Relaxed structures: I4/mcm Ta2Si(112) on Fm-3m Al(111)

2 cells of Ta2Si(112) on 13 of Al(111), with [1-31] along [3-41]; the film is strained by +0.9% and +0.9% in the plane and −0.4% along its normal. The learned potential PET-MAD placed the film on the substrate, for up to three pairs of terminations. DFT then relaxed up to 6 Å on each side of the interface, with the rest of the substrate held and the rest of the film rigid, and the same atoms of each slab alone.

The interface (78 Al, 24 Si and 48 Ta atoms), relaxed in r2SCAN+rVV10:
150
Lattice="-2.8127 9.7434 0 -7.0317 -7.3076 0 0 0 38.4" pbc="T T F"
Al -7.033 -4.069 6.513
Al -4.221 -4.069 6.513
Al -8.44 -1.633 6.513
Al -5.627 -1.633 6.513
Al -2.814 -1.633 6.513
Al -7.033 0.803 6.513
Al -4.221 0.803 6.513
Al -1.408 0.803 6.513
Al -8.44 3.239 6.513
Al -5.627 3.239 6.513
Al -2.814 3.239 6.513
Al -4.221 5.675 6.513
Al -2.814 8.111 6.513
Al -7.03 -5.688 8.831
Al -5.624 -3.252 8.831
Al -7.03 -0.816 8.831
Al -4.217 -0.816 8.831
Al -1.405 -0.816 8.831
Al -8.436 1.62 8.831
Al -5.624 1.62 8.831
Al -2.811 1.62 8.831
Al -7.03 4.056 8.831
Al -4.217 4.056 8.831
Al -1.405 4.056 8.831
Al -5.624 6.492 8.831
Al -2.811 6.492 8.831
Al -5.625 -4.872 11.128
Al -7.032 -2.436 11.128
Al -4.219 -2.436 11.128
Al -8.438 0 11.128
Al -5.625 0 11.128
Al -2.813 0 11.128
Al 0 0 11.128
Al -7.032 2.436 11.128
Al -4.219 2.436 11.128
Al -1.406 2.436 11.128
Al -5.625 4.872 11.128
Al -2.813 4.872 11.128
Al -4.219 7.308 11.128
Al -7.032 -4.06 13.424
Al -4.219 -4.06 13.424
Al -8.438 -1.624 13.424
Al -5.625 -1.624 13.424
Al -2.813 -1.624 13.424
Al -7.032 0.812 13.424
Al -4.219 0.812 13.424
Al -1.406 0.812 13.424
Al -8.438 3.248 13.424
Al -5.625 3.248 13.424
Al -2.813 3.248 13.424
Al -4.219 5.684 13.424
Al -2.813 8.12 13.424
Al -1.481 -0.684 15.543
Al -5.59 1.651 15.63
Al -2.746 6.418 15.623
Al -5.567 -3.366 15.716
Al -2.874 1.66 15.701
Al -1.483 4.004 15.697
Al -8.56 1.667 15.765
Al -5.7 6.386 15.778
Al -7.005 -0.762 15.909
Al -4.268 4.063 15.973
Al -7.095 -5.674 16.244
Al -4.202 -0.845 16.185
Al -7.025 4.009 16.794
Al -4.049 7.551 17.524
Al -7.051 -2.871 17.802
Al -6.873 1.52 17.835
Al -2.186 0.465 17.957
Al -4.475 2.656 18.461
Al -4.862 -3.845 18.649
Al -8.15 -0.704 18.584
Al -5.078 5.274 18.621
Al -9.239 1.903 18.689
Al -3.474 -1.597 19.146
Al -7.295 -5.248 19.214
Al -2.191 4.017 19.187
Al -5.272 0.187 19.264
Ta -7.022 3.499 19.718
Ta -3.476 7.084 19.94
Ta -6.29 -2.193 20.398
Ta -2.833 1.453 20.42
Ta -7.621 0.653 21.025
Si -5.684 -4.677 21.123
Si -5.325 2.016 21.063
Ta -4.123 4.316 21.118
Si -1.741 5.633 21.131
Ta -3.392 -3.439 21.166
Si -2.134 -0.981 21.18
Ta -6.867 -7.085 21.271
Ta -1.109 3.191 21.844
Ta -4.616 -0.455 21.859
Ta -6.869 3.569 22.6
Ta -3.327 7.21 22.658
Si -6.528 -5.575 23.324
Ta -5.321 -3.234 23.318
Si -3.005 -1.948 23.301
Ta -7.395 -1.248 23.309
Si -6.203 1.104 23.261
Ta -3.902 2.399 23.291
Si -2.67 4.743 23.29
Ta -1.821 0.427 23.353
Ta -8.654 1.712 24.023
Ta -5.146 5.34 24.023
Ta -4.577 -0.395 24.756
Ta -1.064 3.263 24.763
Ta -5.106 -5.216 25.479
Si -3.891 -2.858 25.482
Ta -1.59 -1.562 25.479
Si -7.052 0.195 25.475
Si -0.375 0.795 25.482
Ta -5.836 2.55 25.479
Si -3.536 3.849 25.475
Ta -2.32 6.204 25.479
Ta -6.373 -2.255 26.188
Ta -2.857 1.398 26.188
Ta -8.618 1.719 26.942
Ta -5.102 5.373 26.942
Ta -7.089 -5.034 27.632
Si -4.756 -3.765 27.631
Ta -3.573 -1.381 27.632
Si -7.93 -0.711 27.635
Si -1.24 -0.112 27.631
Ta -5.592 0.56 27.634
Si -4.415 2.943 27.635
Ta -2.076 4.213 27.634
Ta -6.909 3.51 28.339
Ta -3.394 7.164 28.339
Ta -6.269 -2.162 29.053
Ta -2.753 1.492 29.053
Ta -6.843 -7.026 29.81
Si -5.667 -4.659 29.766
Ta -3.327 -3.372 29.81
Si -2.151 -1.005 29.766
Ta -7.591 0.73 29.811
Si -5.276 1.999 29.767
Ta -4.075 4.383 29.811
Si -1.76 5.653 29.767
Ta -4.568 -0.394 30.58
Ta -1.052 3.26 30.58
Ta -6.781 3.64 31.124
Ta -3.265 7.294 31.124
Ta -5.259 -3.05 31.741
Ta -7.201 -1.192 31.743
Ta -1.743 0.604 31.741
Ta -3.685 2.462 31.743
Si -6.374 -5.475 32.012
Si -2.858 -1.822 32.012
Si -6.064 1.257 32.011
Si -2.548 4.91 32.011

The strained slab of I4/mcm Ta2Si(112) alone (24 Si and 48 Ta atoms), relaxed in r2SCAN+rVV10:
72
Lattice="-2.8127 9.7434 0 -7.0317 -7.3076 0 0 0 25.6" pbc="T T F"
Ta -6.733 3.704 6.761
Ta -3.218 7.357 6.761
Ta -6.266 -2.15 7.64
Ta -2.751 1.503 7.64
Si -5.754 -4.689 7.773
Si -2.238 -1.035 7.773
Si -5.306 1.926 7.771
Si -1.791 5.58 7.771
Ta -6.913 -7.096 7.96
Ta -3.397 -3.442 7.96
Ta -7.671 0.681 7.966
Ta -4.155 4.334 7.966
Ta -4.591 -0.408 8.701
Ta -1.076 3.246 8.701
Ta -6.841 3.592 9.394
Ta -3.325 7.246 9.394
Si -6.517 -5.614 10.088
Ta -5.331 -3.269 10.117
Si -3.001 -1.961 10.088
Ta -7.423 -1.256 10.107
Ta -1.816 0.385 10.117
Si -6.203 1.125 10.092
Ta -3.907 2.397 10.107
Si -2.687 4.778 10.092
Ta -8.657 1.698 10.823
Ta -5.141 5.351 10.823
Ta -4.558 -0.379 11.557
Ta -1.042 3.275 11.557
Ta -5.095 -5.196 12.286
Si -3.88 -2.838 12.29
Ta -1.579 -1.542 12.286
Si -7.041 0.215 12.283
Si -0.364 0.815 12.29
Ta -5.825 2.57 12.286
Si -3.525 3.869 12.283
Ta -2.309 6.224 12.286
Ta -6.362 -2.235 12.995
Ta -2.846 1.418 12.995
Ta -8.607 1.739 13.75
Ta -5.091 5.393 13.75
Ta -7.078 -5.014 14.439
Si -4.745 -3.745 14.438
Ta -3.562 -1.361 14.439
Si -7.919 -0.691 14.442
Si -1.229 -0.092 14.438
Ta -5.58 0.58 14.441
Si -4.403 2.963 14.442
Ta -2.064 4.234 14.441
Ta -6.898 3.53 15.146
Ta -3.382 7.184 15.146
Ta -6.257 -2.142 15.861
Ta -2.741 1.512 15.861
Ta -6.832 -7.005 16.618
Si -5.655 -4.639 16.574
Ta -3.316 -3.352 16.618
Si -2.139 -0.985 16.574
Ta -7.58 0.749 16.618
Si -5.264 2.019 16.575
Ta -4.064 4.403 16.618
Si -1.749 5.673 16.575
Ta -4.556 -0.374 17.387
Ta -1.04 3.28 17.387
Ta -6.77 3.66 17.932
Ta -3.254 7.314 17.932
Ta -5.247 -3.03 18.549
Ta -1.731 0.624 18.549
Ta -7.189 -1.172 18.551
Ta -3.674 2.482 18.551
Si -6.363 -5.455 18.82
Si -2.847 -1.802 18.82
Si -6.052 1.277 18.818
Si -2.536 4.931 18.818

The interface (78 Al, 24 Si and 48 Ta atoms), relaxed in r2SCAN+rVV10:
150
Lattice="-2.8127 9.7434 0 -7.0317 -7.3076 0 0 0 38.4" pbc="T T F"
Al -7.033 -4.069 6.701
Al -4.221 -4.069 6.701
Al -8.44 -1.633 6.701
Al -5.627 -1.633 6.701
Al -2.814 -1.633 6.701
Al -7.033 0.803 6.701
Al -4.221 0.803 6.701
Al -1.408 0.803 6.701
Al -8.44 3.239 6.701
Al -5.627 3.239 6.701
Al -2.814 3.239 6.701
Al -4.221 5.675 6.701
Al -2.814 8.111 6.701
Al -7.03 -5.688 9.019
Al -5.624 -3.252 9.019
Al -7.03 -0.816 9.019
Al -4.217 -0.816 9.019
Al -1.405 -0.816 9.019
Al -8.436 1.62 9.019
Al -5.624 1.62 9.019
Al -2.811 1.62 9.019
Al -7.03 4.056 9.019
Al -4.217 4.056 9.019
Al -1.405 4.056 9.019
Al -5.624 6.492 9.019
Al -2.811 6.492 9.019
Al -5.625 -4.872 11.316
Al -7.032 -2.436 11.316
Al -4.219 -2.436 11.316
Al -8.438 0 11.316
Al -5.625 0 11.316
Al -2.813 0 11.316
Al 0 0 11.316
Al -7.032 2.436 11.316
Al -4.219 2.436 11.316
Al -1.406 2.436 11.316
Al -5.625 4.872 11.316
Al -2.813 4.872 11.316
Al -4.219 7.308 11.316
Al -7.032 -4.06 13.612
Al -4.219 -4.06 13.612
Al -8.438 -1.624 13.612
Al -5.625 -1.624 13.612
Al -2.813 -1.624 13.612
Al -7.032 0.812 13.612
Al -4.219 0.812 13.612
Al -1.406 0.812 13.612
Al -8.438 3.248 13.612
Al -5.625 3.248 13.612
Al -2.813 3.248 13.612
Al -4.219 5.684 13.612
Al -2.813 8.12 13.612
Al -8.48 1.618 15.832
Al -5.614 1.633 15.817
Al -1.393 4.053 15.824
Al -7.041 -5.657 15.905
Al -4.185 4.03 15.864
Al -2.859 6.495 15.899
Al -5.66 -3.239 16.042
Al -7.018 -0.812 16.008
Al -4.239 -0.825 15.954
Al -1.442 -0.832 15.955
Al -2.833 1.638 16.039
Al -7.042 4.095 15.966
Al -5.649 6.465 16.094
Al -7.021 2.281 17.959
Al -8.611 0.095 18.119
Al -2.529 4.995 18.094
Al -2.812 9.6 18.134
Al -7.446 -4.055 18.183
Al -5.421 0.309 18.219
Al -5.246 4.459 18.244
Al -2.721 -0.074 18.285
Al -4.417 -2.464 18.496
Al -4.369 7.04 18.512
Al -5.25 -5.344 18.779
Al -3.075 2.534 18.84
Al -7.094 -1.625 19.231
Ta -0.694 1.338 20.171
Ta -5.525 2.477 20.197
Si -7.317 0.673 20.558
Si -1.449 3.756 20.628
Si -6.32 4.953 20.636
Ta -3.718 5.053 20.619
Ta -5.824 -3.521 20.682
Ta -4.998 -0.684 20.716
Si -2.382 -0.594 20.705
Ta -2.886 7.879 20.658
Ta -8.073 3.092 21.435
Ta -3.148 1.867 21.521
Ta -2.907 -2.716 22.104
Ta -7.809 -1.466 22.097
Si -4.694 -4.517 22.84
Si -8.545 0.941 22.838
Si -2.583 4.045 22.836
Ta -7.364 -4.626 22.865
Si -3.611 -0.28 22.887
Ta -0.98 -0.13 22.884
Ta -5.93 1.077 22.866
Ta -5.237 3.888 22.876
Ta -5.415 -2.079 23.556
Ta -3.315 6.458 23.554
Ta -3.071 1.883 24.346
Ta -7.989 3.079 24.307
Si -5.908 -4.22 25.025
Ta -8.187 -2.878 25.035
Ta -2.565 -1.311 25.044
Ta -7.487 -0.086 25.03
Si -4.848 0.036 25.033
Si -3.797 4.32 25.03
Ta -6.083 5.643 25.028
Si -2.735 8.561 25.033
Ta -0.658 1.275 25.753
Ta -5.58 2.493 25.753
Ta -5.37 -2.101 26.507
Ta -3.261 6.425 26.507
Si -7.138 -3.924 27.206
Si -1.157 -0.866 27.203
Si -6.079 0.352 27.203
Ta -3.419 0.517 27.192
Ta -8.341 1.735 27.192
Ta -2.753 3.213 27.194
Ta -7.675 4.431 27.194
Si -5.028 4.602 27.206
Ta -2.958 -2.687 27.872
Ta -7.88 -1.469 27.872
Ta -0.543 1.236 28.668
Ta -5.466 2.454 28.668
Si -2.397 -0.55 29.344
Si -7.319 0.668 29.344
Si -1.349 3.684 29.341
Si -6.272 4.902 29.341
Ta -5.695 -3.492 29.36
Ta -5.006 -0.704 29.363
Ta -3.586 5.034 29.36
Ta -2.897 7.821 29.363
Ta -3.096 1.87 30.179
Ta -8.018 3.088 30.179
Ta -2.849 -2.717 30.751
Ta -7.771 -1.5 30.751
Ta -7.144 -4.708 31.342
Ta -0.786 -0.165 31.339
Ta -5.709 1.053 31.339
Ta -5.034 3.817 31.342
Si -4.545 -4.586 31.71
Si -3.469 -0.275 31.707
Si -8.392 0.943 31.707
Si -2.435 3.939 31.71
Ta -5.338 -2.097 31.825
Ta -3.229 6.429 31.825

The strained slab of I4/mcm Ta2Si(112) alone (24 Si and 48 Ta atoms), relaxed in r2SCAN+rVV10:
72
Lattice="-2.8127 9.7434 0 -7.0317 -7.3076 0 0 0 25.6" pbc="T T F"
Ta -0.551 1.226 7.106
Ta -5.473 2.444 7.106
Si -2.407 -0.597 7.18
Si -7.33 0.621 7.18
Si -1.342 3.704 7.177
Si -6.264 4.922 7.177
Ta -5.781 -3.467 7.531
Ta -5.102 -0.714 7.535
Ta -3.671 5.059 7.531
Ta -2.992 7.811 7.535
Ta -3.031 1.84 8.104
Ta -7.953 3.058 8.104
Ta -2.839 -2.732 8.687
Ta -7.761 -1.514 8.687
Ta -7.262 -4.655 9.534
Si -4.595 -4.544 9.541
Si -3.548 -0.31 9.541
Ta -0.933 -0.184 9.535
Si -8.47 0.908 9.541
Ta -5.855 1.034 9.535
Ta -5.152 3.87 9.534
Si -2.485 3.981 9.541
Ta -5.384 -2.102 10.239
Ta -3.274 6.424 10.239
Ta -3.006 1.832 11.017
Ta -7.928 3.05 11.017
Si -5.835 -4.246 11.708
Ta -8.11 -2.898 11.715
Ta -2.506 -1.344 11.713
Ta -7.428 -0.126 11.713
Si -4.787 0.005 11.711
Si -3.725 4.28 11.708
Ta -6.001 5.627 11.715
Si -2.678 8.53 11.711
Ta -0.596 1.246 12.427
Ta -5.518 2.464 12.427
Ta -5.309 -2.13 13.181
Ta -3.199 6.395 13.181
Si -7.076 -3.953 13.879
Si -1.096 -0.895 13.877
Si -6.018 0.323 13.877
Ta -3.357 0.487 13.866
Ta -8.279 1.705 13.866
Ta -2.692 3.183 13.868
Ta -7.614 4.401 13.868
Si -4.967 4.573 13.879
Ta -2.897 -2.716 14.545
Ta -7.819 -1.499 14.545
Ta -0.482 1.207 15.341
Ta -5.404 2.425 15.341
Ta -5.634 -3.521 16.033
Ta -4.944 -0.733 16.037
Si -2.336 -0.579 16.018
Si -7.258 0.639 16.018
Si -1.288 3.655 16.015
Si -6.21 4.873 16.015
Ta -3.524 5.004 16.033
Ta -2.835 7.792 16.037
Ta -3.035 1.841 16.852
Ta -7.957 3.059 16.852
Ta -2.788 -2.747 17.425
Ta -7.71 -1.529 17.425
Ta -7.083 -4.737 18.016
Ta -0.725 -0.194 18.013
Ta -5.647 1.024 18.013
Ta -4.973 3.788 18.016
Si -4.483 -4.615 18.384
Si -3.408 -0.304 18.381
Si -8.33 0.913 18.381
Si -2.374 3.91 18.384
Ta -5.277 -2.126 18.498
Ta -3.167 6.4 18.498

The interface (78 Al, 24 Si and 48 Ta atoms), relaxed in r2SCAN+rVV10:
150
Lattice="-2.8127 9.7434 0 -7.0317 -7.3076 0 0 0 40.32" pbc="T T F"
Al -7.033 -4.069 7.341
Al -4.221 -4.069 7.341
Al -8.44 -1.633 7.341
Al -5.627 -1.633 7.341
Al -2.814 -1.633 7.341
Al -7.033 0.803 7.341
Al -4.221 0.803 7.341
Al -1.408 0.803 7.341
Al -8.44 3.239 7.341
Al -5.627 3.239 7.341
Al -2.814 3.239 7.341
Al -4.221 5.675 7.341
Al -2.814 8.111 7.341
Al -7.03 -5.688 9.66
Al -5.624 -3.252 9.66
Al -7.03 -0.816 9.66
Al -4.217 -0.816 9.66
Al -1.405 -0.816 9.66
Al -8.436 1.62 9.66
Al -5.624 1.62 9.66
Al -2.811 1.62 9.66
Al -7.03 4.056 9.66
Al -4.217 4.056 9.66
Al -1.405 4.056 9.66
Al -5.624 6.492 9.66
Al -2.811 6.492 9.66
Al -5.625 -4.872 11.956
Al -7.032 -2.436 11.956
Al -4.219 -2.436 11.956
Al -8.438 0 11.956
Al -5.625 0 11.956
Al -2.813 0 11.956
Al 0 0 11.956
Al -7.032 2.436 11.956
Al -4.219 2.436 11.956
Al -1.406 2.436 11.956
Al -5.625 4.872 11.956
Al -2.813 4.872 11.956
Al -4.219 7.308 11.956
Al -7.032 -4.06 14.253
Al -4.219 -4.06 14.253
Al -8.438 -1.624 14.253
Al -5.625 -1.624 14.253
Al -2.813 -1.624 14.253
Al -7.032 0.812 14.253
Al -4.219 0.812 14.253
Al -1.406 0.812 14.253
Al -8.438 3.248 14.253
Al -5.625 3.248 14.253
Al -2.813 3.248 14.253
Al -4.219 5.684 14.253
Al -2.813 8.12 14.253
Al -1.399 4.088 16.405
Al -7.04 -5.702 16.494
Al -8.525 1.6 16.531
Al -5.666 1.645 16.546
Al -7.084 4.058 16.461
Al -5.621 6.469 16.498
Al -2.838 1.66 16.615
Al -4.171 4.029 16.598
Al -2.854 6.517 16.55
Al -7.06 -0.792 16.656
Al -4.269 -0.772 16.748
Al -1.49 -0.807 16.65
Al -5.636 -3.292 16.89
Al -1.033 2.816 18.639
Al -7.395 2.503 18.682
Al -5.708 4.587 18.66
Al -1.7 5.504 18.681
Al -3.696 -2.487 18.864
Al -0.174 -0.079 18.938
Al -2.733 0.274 19.01
Al -3.902 7.098 19.046
Al -6.2 -1.54 19.167
Al -5.384 0.928 19.166
Al -5.507 -4.712 19.682
Al -3.45 3.598 19.739
Al -8.048 0.323 20.686
Ta -1.189 1.616 21.045
Si -8.716 2.792 21.049
Ta -6.078 2.979 21.047
Si -2.843 5.829 21.037
Ta -7.666 -2.933 21.055
Si -4.904 -2.613 21.089
Si -3.819 1.428 21.062
Ta -5.478 5.738 21.074
Ta -3.616 8.322 21.685
Ta -5.674 -0.25 21.812
Ta -5.465 -4.819 22.506
Ta -3.368 3.698 22.524
Si -7.217 -6.657 23.212
Si -6.198 -2.405 23.204
Ta -8.46 -1.049 23.228
Ta -7.754 1.749 23.23
Si -5.115 1.876 23.212
Si -4.067 6.155 23.203
Ta -3.536 -2.244 23.257
Ta -2.836 0.506 23.253
Ta -0.945 3.091 23.923
Ta -5.86 4.324 23.923
Ta -5.625 -0.274 24.679
Ta -3.497 8.26 24.654
Ta -5.125 -3.44 25.377
Si -7.409 -2.096 25.385
Si -1.414 0.957 25.388
Si -6.34 2.181 25.383
Ta -3.693 2.303 25.382
Ta -8.613 3.531 25.384
Ta -3.017 5.084 25.376
Si -5.288 6.438 25.391
Ta -3.197 -0.857 26.095
Ta -8.12 0.361 26.095
Ta -7.91 -4.233 26.849
Ta -5.801 4.293 26.849
Si -3.707 -3 27.554
Ta -5.982 -1.658 27.558
Ta -0.388 -0.083 27.558
Ta -5.311 1.135 27.558
Si -2.661 1.261 27.561
Si -7.583 2.479 27.561
Si -1.598 5.526 27.554
Ta -3.872 6.868 27.558
Ta -5.513 -4.814 28.214
Ta -3.403 3.711 28.214
Ta -3.11 -0.889 29.041
Ta -8.032 0.329 29.041
Ta -7.539 -2.838 29.715
Si -4.919 -2.676 29.723
Si -3.877 1.539 29.724
Ta -1.197 1.682 29.713
Si -8.8 2.757 29.724
Ta -6.119 2.9 29.713
Ta -5.43 5.688 29.715
Si -2.81 5.849 29.723
Ta -5.677 -0.25 30.427
Ta -3.568 8.275 30.427
Ta -5.435 -4.835 31.063
Ta -3.326 3.691 31.063
Ta -3.4 -2.261 31.837
Ta -8.322 -1.043 31.837
Ta -2.726 0.463 31.843
Ta -7.648 1.681 31.843
Si -7.097 -6.603 32.06
Si -6.079 -2.496 32.061
Si -4.987 1.923 32.06
Si -3.97 6.029 32.061
Ta -1.007 3.119 32.189
Ta -5.929 4.337 32.189
Ta -5.729 -0.239 33.063
Ta -3.619 8.286 33.063

The strained slab of I4/mcm Ta2Si(112) alone (24 Si and 48 Ta atoms), relaxed in r2SCAN+rVV10:
72
Lattice="-2.8127 9.7434 0 -7.0317 -7.3076 0 0 0 25.6" pbc="T T F"
Si -5.034 -2.656 6.725
Si -3.997 1.545 6.724
Si -8.919 2.763 6.724
Si -2.924 5.87 6.725
Ta -7.689 -2.896 7.016
Ta -1.31 1.779 7.015
Ta -6.232 2.997 7.015
Ta -5.579 5.63 7.016
Ta -5.737 -0.254 7.66
Ta -3.627 8.272 7.66
Ta -5.477 -4.841 8.12
Ta -3.368 3.684 8.12
Ta -3.468 -2.296 8.944
Ta -8.39 -1.078 8.944
Ta -2.778 0.495 8.942
Ta -7.7 1.713 8.942
Si -7.16 -6.668 8.992
Si -6.114 -2.44 8.993
Si -5.051 1.857 8.992
Si -4.004 6.085 8.993
Ta -0.962 3.089 9.686
Ta -5.885 4.307 9.686
Ta -5.59 -0.29 10.453
Ta -3.481 8.236 10.453
Ta -5.11 -3.463 11.136
Si -7.387 -2.11 11.142
Si -1.41 0.94 11.138
Si -6.332 2.158 11.138
Ta -3.687 2.291 11.137
Ta -8.609 3.509 11.137
Ta -3 5.063 11.136
Si -5.277 6.416 11.142
Ta -3.176 -0.879 11.853
Ta -8.098 0.339 11.853
Ta -7.888 -4.255 12.607
Ta -5.779 4.27 12.607
Si -3.686 -3.022 13.312
Si -8.608 -1.804 13.312
Ta -5.96 -1.68 13.316
Ta -0.367 -0.105 13.316
Ta -5.289 1.113 13.316
Si -2.64 1.239 13.319
Si -7.562 2.457 13.319
Ta -3.851 6.846 13.316
Ta -5.491 -4.836 13.973
Ta -3.382 3.689 13.973
Ta -3.088 -0.911 14.799
Ta -8.011 0.307 14.799
Ta -7.518 -2.86 15.473
Si -4.898 -2.698 15.481
Si -3.856 1.516 15.482
Ta -1.176 1.659 15.472
Si -8.778 2.734 15.482
Ta -6.098 2.877 15.472
Ta -5.408 5.666 15.473
Si -2.788 5.827 15.481
Ta -5.656 -0.273 16.185
Ta -3.546 8.253 16.185
Ta -5.414 -4.857 16.821
Ta -3.304 3.668 16.821
Ta -3.378 -2.283 17.595
Ta -8.301 -1.065 17.595
Ta -2.704 0.441 17.601
Ta -7.626 1.659 17.601
Si -7.075 -6.625 17.818
Si -6.057 -2.519 17.819
Si -4.965 1.9 17.818
Si -3.948 6.007 17.819
Ta -0.985 3.097 17.947
Ta -5.907 4.315 17.947
Ta -5.707 -0.261 18.822
Ta -3.598 8.264 18.822
